Relaxed point defects in HfNbC2 (P63/mmc)

Each is one defect in a periodic cell, named by the atoms that it adds and removes. Nearby atoms may have rearranged, and its site needn't be the most stable one. Unless it was free, the lattice is the bulk crystal's, which may come from another functional.

Cu in place of one Hf atom (C36CuHf17Nb18), relaxed in r2SCAN:
72
Lattice="-9.5959 0 0 4.7979 -8.3103 0 0 0 10.6651" pbc="T T T"
Hf 3.215 -5.571 0.006
Hf -3.204 -5.55 0.002
Hf -4.796 -2.769 0.018
Hf -1.577 -2.731 0.002
Hf 1.58 -2.741 0.006
Hf -6.408 0 0.002
Hf -3.153 0 0.002
C 0 -7.39 1.343
C -1.602 -4.615 1.343
C 1.604 -4.614 1.344
C -3.184 -7.379 1.402
C 3.17 -7.375 1.411
C -4.796 -4.626 1.353
C -0.004 -1.877 1.411
C -6.404 -1.84 1.353
C -3.187 -1.84 1.351
Nb -4.804 -6.486 2.627
Nb -1.583 -6.454 2.636
Nb 1.579 -6.451 2.65
Nb 0 -3.717 2.65
Nb -8.019 -0.918 2.627
Nb -1.584 -0.915 2.628
Nb -6.401 -3.696 2.662
Nb -3.194 -3.694 2.657
Nb -4.796 -0.919 2.657
C -3.201 -7.388 3.99
C -0.002 -7.393 3.99
C 3.196 -7.387 3.996
C -4.799 -4.623 3.982
C -1.605 -4.616 3.99
C 1.603 -4.615 3.994
C -6.403 -1.845 3.982
C -3.195 -1.845 3.982
C -0.001 -1.849 3.996
Hf -3.203 -5.547 5.332
Hf -0.001 -5.541 5.337
Hf 3.201 -5.546 5.337
Hf -4.8 -2.771 5.335
Hf -1.598 -2.766 5.334
Hf 1.595 -2.765 5.337
Hf -6.405 -0.001 5.332
Hf -3.194 -0.001 5.334
Hf -0.002 -0.001 5.333
C -4.799 -6.465 6.674
C -1.603 -6.466 6.688
C 1.603 -6.467 6.69
C -6.401 -3.696 6.683
C -3.196 -3.699 6.679
C -0.001 -3.688 6.69
C -7.999 -0.923 6.674
C -4.801 -0.919 6.679
C -1.602 -0.925 6.671
Nb -3.216 -7.397 8.036
Nb 0.002 -7.391 8.01
Nb 3.213 -7.399 8.037
Nb -4.798 -4.598 8.03
Nb -1.601 -4.613 8.01
Nb 1.605 -4.614 8.017
Nb -6.381 -1.856 8.03
Nb -3.221 -1.859 8.02
Nb -0.003 -1.828 8.037
C -1.602 -6.465 9.316
C 1.611 -6.468 9.319
C -4.796 -6.445 9.266
C -6.4 -3.695 9.329
C -3.195 -3.697 9.327
C 0.002 -3.681 9.319
C -7.98 -0.931 9.266
C -4.799 -0.919 9.327
C -1.634 -0.943 9.253
Cu -4.528 -8.159 10.587
Hf 0.005 -5.537 10.653

Cu in place of one Nb atom (C36CuHf18Nb17), relaxed in r2SCAN:
72
Lattice="-9.5959 0 0 4.7979 -8.3103 0 0 0 10.6651" pbc="T T T"
Hf 4.776 -8.307 0.015
Hf 3.19 -5.56 0.015
Hf -3.203 -5.543 0.015
C -0.006 -7.385 1.34
C 3.129 -7.427 1.313
C -3.2 -1.853 1.34
C -6.392 -1.844 1.346
C -3.172 -7.392 1.375
C -4.789 -4.592 1.375
C -1.592 -4.612 1.361
C 1.617 -4.625 1.363
C 0.002 -1.828 1.363
Nb -1.564 -6.469 2.668
Nb 1.638 -6.51 2.667
Cu -4.384 -6.225 2.668
Nb -6.388 -3.687 2.667
Nb -3.186 -3.66 2.668
Nb 0.018 -3.683 2.667
Nb -7.987 -0.919 2.667
Nb -4.782 -0.914 2.668
Nb -1.62 -0.867 2.667
C -3.172 -7.391 3.961
C -0.006 -7.385 3.995
C 3.129 -7.427 4.022
C -4.788 -4.591 3.961
C -1.592 -4.613 3.974
C 1.617 -4.625 3.972
C -3.2 -1.853 3.995
C -6.392 -1.844 3.99
C 0.002 -1.828 3.972
Hf 4.777 -8.307 5.319
Hf 3.191 -5.56 5.319
Hf -3.203 -5.543 5.321
Hf 0 -5.54 5.34
Hf -4.801 -2.769 5.347
Hf -1.599 -2.77 5.34
Hf 1.599 -2.77 5.341
Hf -6.398 -0.004 5.347
Hf -3.223 -0.014 5.358
C -4.8 -6.465 6.657
C -1.605 -6.464 6.68
C 1.593 -6.471 6.686
C -6.394 -3.701 6.674
C -3.202 -3.699 6.68
C -0.001 -3.694 6.674
C -8.001 -0.917 6.674
C -4.813 -0.932 6.686
C -1.609 -0.925 6.686
Nb -3.204 -7.395 8.001
Nb -0.011 -7.38 8
Nb 3.2 -7.386 8
Nb -4.808 -4.618 8.001
Nb -1.6 -4.617 8.001
Nb 1.595 -4.608 8
Nb -6.426 -1.864 8
Nb -3.198 -1.859 8
Nb 0.005 -1.854 8
C -4.8 -6.465 9.344
C -1.606 -6.464 9.321
C 1.593 -6.471 9.314
C -6.394 -3.701 9.326
C -3.202 -3.699 9.321
C -0.001 -3.694 9.326
C -8.001 -0.917 9.326
C -4.813 -0.932 9.314
C -1.609 -0.925 9.314
Hf -3.223 -0.014 10.642
Hf 0 -5.54 10.66
Hf -4.801 -2.769 10.654
Hf -1.599 -2.77 10.66
Hf 1.599 -2.77 10.659
Hf -6.398 -0.003 10.654

Cu in place of one C atom (C35CuHf18Nb18), relaxed in r2SCAN:
72
Lattice="-9.5959 0 0 4.7979 -8.3103 0 0 0 10.6651" pbc="T T T"
Hf -3.188 -5.535 0.017
Hf 0.004 -5.534 0.003
Hf 3.196 -5.535 0.018
Hf -1.592 -2.77 0.003
Hf 1.599 -2.77 0.003
Hf -4.794 -2.746 0.043
Hf -6.375 -0.009 0.043
Hf -3.214 -0.009 0.042
Hf 0.004 -0.005 0.018
C -3.195 -7.385 1.348
C 0.003 -7.379 1.35
C 3.202 -7.385 1.348
C -4.794 -4.615 1.348
C -1.602 -4.618 1.342
C 1.609 -4.618 1.342
C -6.399 -1.848 1.35
C -3.19 -1.848 1.35
C 0.003 -1.838 1.343
Nb 0.004 -3.692 2.637
Nb -4.794 -6.462 2.666
Nb -1.593 -6.475 2.655
Nb 1.599 -6.475 2.654
Nb -6.384 -3.682 2.655
Nb -3.205 -3.682 2.655
Nb -7.98 -0.918 2.655
Nb -4.795 -0.921 2.676
Nb -1.609 -0.918 2.654
C -3.199 -7.383 3.987
C 0.003 -7.385 3.982
C 3.206 -7.383 3.986
C -4.795 -4.62 3.987
C -1.592 -4.612 3.963
C 1.599 -4.613 3.963
C -6.394 -1.845 3.982
C -3.196 -1.845 3.982
C 0.003 -1.849 3.963
Hf -3.116 -5.492 5.23
Hf 3.122 -5.492 5.229
Hf 0.003 -0.09 5.23
Hf -1.603 -8.304 5.327
Hf 1.61 -8.304 5.327
Hf 0.003 -5.543 5.326
Hf -7.989 -2.766 5.327
Hf -4.795 -2.776 5.327
Hf -1.6 -2.766 5.326
C -1.586 -6.457 6.673
C 1.592 -6.457 6.673
C -6.403 -3.685 6.673
C -3.186 -3.685 6.673
C 0.004 -3.691 6.67
C -7.992 -0.933 6.673
C -4.795 -0.922 6.67
C -1.597 -0.933 6.673
Cu -4.794 -6.462 6.896
Nb 0.003 -7.412 7.991
Nb -1.611 -4.624 7.973
Nb 1.618 -4.624 7.973
Nb -6.369 -1.831 7.991
Nb -3.219 -1.831 7.991
Nb 0.003 -1.827 7.973
Nb -3.019 -7.487 8.118
Nb 3.026 -7.487 8.118
Nb -4.795 -4.411 8.118
C -4.794 -6.462 9.112
C 1.586 -6.463 9.35
C 0.003 -3.691 9.298
C -1.606 -0.935 9.35
C -1.579 -6.463 9.35
C -6.401 -3.676 9.35
C -3.188 -3.676 9.35
C -7.983 -0.935 9.35
C -4.795 -0.921 9.35
